Relaxed surfaces of ScCuSi (Pnma)

Miller indices refer to the conventional cell with roughly a = 6.6 Å, b = 4.0 Å, c = 7.2 Å. A slab's termination, or an adsorbate's site, needn't be the most stable one. Unless it was free, the lattice is the bulk crystal's, which may come from another functional.

A (101) slab (8 Cu, 8 Sc and 8 Si atoms), relaxed in RPBE:
24
Lattice="3.9957 0 0 0 9.8874 0 0 0 23.1667" pbc="T T F"
Si 0.999 0.023 7.624
Sc 2.997 1.998 7.724
Sc 0.999 7.068 7.798
Cu 2.997 5.084 8.198
Si 0.999 3.875 8.486
Cu 2.997 9.114 8.588
Cu 0.999 1.65 9.605
Si 2.997 6.978 9.743
Cu 0.999 5.77 10.338
Sc 2.997 3.715 10.63
Sc 0.999 8.796 10.598
Si 2.997 0.938 10.725
Si 0.999 4.505 12.441
Sc 0.999 1.728 12.536
Sc 2.997 6.535 12.569
Cu 2.997 9.561 12.828
Si 0.999 8.353 13.424
Cu 2.997 3.793 13.562
Cu 0.999 6.217 14.579
Si 2.997 1.568 14.681
Cu 0.999 0.359 14.969
Sc 0.999 3.445 15.443
Sc 2.997 8.262 15.369
Si 2.997 5.42 15.543

A (101) slab with H added as an adsorbate (16 Cu, 1 H, 16 Sc and 16 Si atoms), relaxed in RPBE with the first 24 atoms held:
49
Lattice="7.9914 0 0 0 9.8874 0 0 0 23.1667" pbc="T T F"
Si 0.999 0.023 6.374
Si 4.995 0.023 6.374
Sc 2.997 1.998 6.474
Sc 6.992 1.998 6.474
Sc 0.999 7.068 6.548
Sc 4.995 7.068 6.548
Cu 2.997 5.084 6.948
Cu 6.992 5.084 6.948
Si 0.999 3.875 7.236
Si 4.995 3.875 7.236
Cu 2.997 9.114 7.338
Cu 6.992 9.114 7.338
Cu 0.999 1.65 8.355
Cu 4.995 1.65 8.355
Si 2.997 6.978 8.493
Si 6.992 6.978 8.493
Cu 0.999 5.77 9.088
Cu 4.995 5.77 9.088
Sc 0.999 8.796 9.348
Sc 4.995 8.796 9.348
Sc 2.997 3.715 9.38
Sc 6.992 3.715 9.38
Si 2.997 0.938 9.475
Si 6.992 0.938 9.475
Si 0.999 4.506 11.184
Si 4.995 4.515 11.195
Sc 0.999 1.704 11.342
Sc 4.995 1.742 11.284
Sc 3.007 6.546 11.321
Sc 6.982 6.546 11.321
Cu 3.01 9.58 11.608
Cu 6.979 9.58 11.608
Si 0.999 8.352 12.072
Si 4.995 8.373 12.232
Cu 2.993 3.806 12.308
Cu 6.997 3.806 12.308
Cu 0.999 6.229 13.289
Si 3.014 1.608 13.438
Si 6.975 1.608 13.438
Cu 4.995 6.271 13.377
Cu 4.995 0.375 13.742
Cu 0.999 0.43 13.858
Sc 2.896 8.304 14.142
Sc 7.094 8.304 14.142
Sc 0.999 3.493 14.213
Sc 4.995 3.476 14.197
Si 2.993 5.444 14.28
Si 6.996 5.444 14.28
H 0.999 9.087 15.004

A (101) slab with H added as an adsorbate (16 Cu, 1 H, 16 Sc and 16 Si atoms), relaxed in RPBE with the first 24 atoms held:
49
Lattice="7.9914 0 0 0 9.8874 0 0 0 23.1667" pbc="T T F"
Si 0.999 0.023 6.374
Si 4.995 0.023 6.374
Sc 2.997 1.998 6.474
Sc 6.992 1.998 6.474
Sc 0.999 7.068 6.548
Sc 4.995 7.068 6.548
Cu 2.997 5.084 6.948
Cu 6.992 5.084 6.948
Si 0.999 3.875 7.236
Si 4.995 3.875 7.236
Cu 2.997 9.114 7.338
Cu 6.992 9.114 7.338
Cu 0.999 1.65 8.355
Cu 4.995 1.65 8.355
Si 2.997 6.978 8.493
Si 6.992 6.978 8.493
Cu 0.999 5.77 9.088
Cu 4.995 5.77 9.088
Sc 0.999 8.796 9.348
Sc 4.995 8.796 9.348
Sc 2.997 3.715 9.38
Sc 6.992 3.715 9.38
Si 2.997 0.938 9.475
Si 6.992 0.938 9.475
Si 1.001 4.505 11.182
Si 4.993 4.505 11.182
Sc 1.003 1.733 11.283
Sc 4.991 1.733 11.283
Sc 2.997 6.543 11.281
Sc 6.992 6.525 11.324
Cu 2.997 9.571 11.587
Cu 6.992 9.552 11.593
Si 1.008 8.314 12.174
Si 4.985 8.314 12.174
Cu 6.992 3.799 12.317
Cu 2.997 3.827 12.368
Cu 0.985 6.184 13.345
Cu 5.008 6.184 13.345
Si 2.997 1.576 13.44
Si 6.992 1.557 13.423
Cu 0.997 0.339 13.696
Cu 4.996 0.339 13.696
Sc 6.992 8.249 14.126
Sc 2.997 8.313 14.129
Sc 0.966 3.399 14.194
Sc 5.027 3.399 14.194
Si 2.997 5.472 14.282
Si 6.992 5.389 14.362
H 2.997 4.511 15.532

A (101) slab with C added as an adsorbate (1 C, 16 Cu, 16 Sc and 16 Si atoms), relaxed in RPBE with the first 24 atoms held:
49
Lattice="7.9914 0 0 0 9.8874 0 0 0 23.1667" pbc="T T F"
Si 0.999 0.023 6.374
Si 4.995 0.023 6.374
Sc 2.997 1.998 6.474
Sc 6.992 1.998 6.474
Sc 0.999 7.068 6.548
Sc 4.995 7.068 6.548
Cu 2.997 5.084 6.948
Cu 6.992 5.084 6.948
Si 0.999 3.875 7.236
Si 4.995 3.875 7.236
Cu 2.997 9.114 7.338
Cu 6.992 9.114 7.338
Cu 0.999 1.65 8.355
Cu 4.995 1.65 8.355
Si 2.997 6.978 8.493
Si 6.992 6.978 8.493
Cu 0.999 5.77 9.088
Cu 4.995 5.77 9.088
Sc 0.999 8.796 9.348
Sc 4.995 8.796 9.348
Sc 2.997 3.715 9.38
Sc 6.992 3.715 9.38
Si 2.997 0.938 9.475
Si 6.992 0.938 9.475
Si 1 4.517 11.198
Si 4.994 4.517 11.198
Sc 1.019 1.718 11.308
Sc 4.975 1.718 11.308
Sc 2.997 6.547 11.276
Sc 6.992 6.554 11.327
Cu 2.997 9.466 11.464
Cu 6.992 9.549 11.573
Si 1.024 8.362 12.193
Si 4.97 8.362 12.193
Cu 2.997 3.774 12.284
Cu 6.992 3.787 12.255
Cu 1.018 6.208 13.327
Cu 4.976 6.208 13.327
Si 6.992 1.5 13.379
Si 2.997 1.705 13.721
Cu 1.059 0.373 13.763
Cu 4.934 0.373 13.763
Sc 2.997 8.251 14.149
Sc 6.992 8.329 14.126
Sc 0.813 3.43 14.243
Sc 5.181 3.43 14.243
Si 2.997 5.344 14.281
Si 6.992 5.525 14.333
C 2.997 3.483 14.443

A (101) slab with C added as an adsorbate (1 C, 16 Cu, 16 Sc and 16 Si atoms), relaxed in RPBE with the first 24 atoms held:
49
Lattice="7.9914 0 0 0 9.8874 0 0 0 23.1667" pbc="T T F"
Si 0.999 0.023 6.374
Si 4.995 0.023 6.374
Sc 2.997 1.998 6.474
Sc 6.992 1.998 6.474
Sc 0.999 7.068 6.548
Sc 4.995 7.068 6.548
Cu 2.997 5.084 6.948
Cu 6.992 5.084 6.948
Si 0.999 3.875 7.236
Si 4.995 3.875 7.236
Cu 2.997 9.114 7.338
Cu 6.992 9.114 7.338
Cu 0.999 1.65 8.355
Cu 4.995 1.65 8.355
Si 2.997 6.978 8.493
Si 6.992 6.978 8.493
Cu 0.999 5.77 9.088
Cu 4.995 5.77 9.088
Sc 0.999 8.796 9.348
Sc 4.995 8.796 9.348
Sc 2.997 3.715 9.38
Sc 6.992 3.715 9.38
Si 2.997 0.938 9.475
Si 6.992 0.938 9.475
Si 0.999 4.451 11.144
Sc 4.995 1.773 11.243
Si 4.995 4.553 11.178
Sc 0.999 1.696 11.305
Sc 2.919 6.536 11.398
Sc 7.07 6.536 11.398
Cu 3.018 9.583 11.567
Cu 6.971 9.583 11.567
Si 4.995 8.381 12.136
Si 0.999 8.494 12.232
Cu 3.001 3.817 12.262
Cu 6.988 3.817 12.262
Cu 4.995 6.301 13.346
Si 3.011 1.655 13.403
Si 6.978 1.655 13.403
Cu 4.995 0.474 13.643
Cu 0.999 0.605 13.956
Sc 0.999 3.576 14.12
Sc 4.995 3.497 14.181
Si 3.014 5.422 14.216
Si 6.975 5.422 14.216
Cu 0.999 6.524 14.169
Sc 3.1 8.4 14.225
Sc 6.889 8.4 14.225
C 0.999 8.516 14.218
